Crystal record: Ag5FBr4 (I4/mmm)

The formula and the starting structure were drawn at random, so another structure may well be more stable.

Structure relaxed by PBEsol in the program ABINIT. Relaxed separately: the machine-learned potential PET-MAD-S 1.6 and r2SCAN (VASP).

Computing times, on virtual CPUs of a shared server
Method | k-points | One run
PBEsol (ABINIT) | 5×5×5 | 2.4 min on 8 CPUs
r2SCAN (VASP) | 5×5×5 | not given
PET-MAD-S 1.6 | n/a | under 1 s on 1 CPU
One run is the wall time to compute the 10-atom cell from scratch, at fixed geometry with those k-points, plus any analysis of its bands, orbitals and charges, which differs between methods.

A machine-learned potential finds that this structure, once disturbed, distorts and gains at least 22 meV per atom. The formation energy's elemental references include the Br2 molecule.

The crystal is tetragonal (I4/mmm). Its primitive cell in fractional coordinates:
a, b, c = 7.003, 7.003, 7.003 Å; α, β, γ = 98.63°, 98.63°, 134.42°
F 0.5 0.5 0
Br 0 0.2948 0.2948
Br 0.2948 0 0.2948
Br 0 0.7052 0.7052
Br 0.7052 0 0.7052
Ag 0 0 0
Ag 0.766 0.5 0.266
Ag 0.5 0.766 0.266
Ag 0.5 0.234 0.734
Ag 0.234 0.5 0.734

Property | PBEsol | PET-MAD-S 1.6 | r2SCAN
Band gap (eV) | 0.00 | n/a | 0.61
Formation energy (eV/atom) | −0.435 | −0.612 | n/a
Volume per atom (Å³) | 22.61 | 23.82 | 23.70
Highest TO phonon at Γ (cm⁻¹) | n/a | 207 | n/a

It has no band gap in PBEsol. The tight-binding model GFN1-xTB disagrees on the band gap, giving 1.28 eV.

At 0 K, local-orbital PBEsol in the program SIESTA finds a vibration that is very soft or unstable.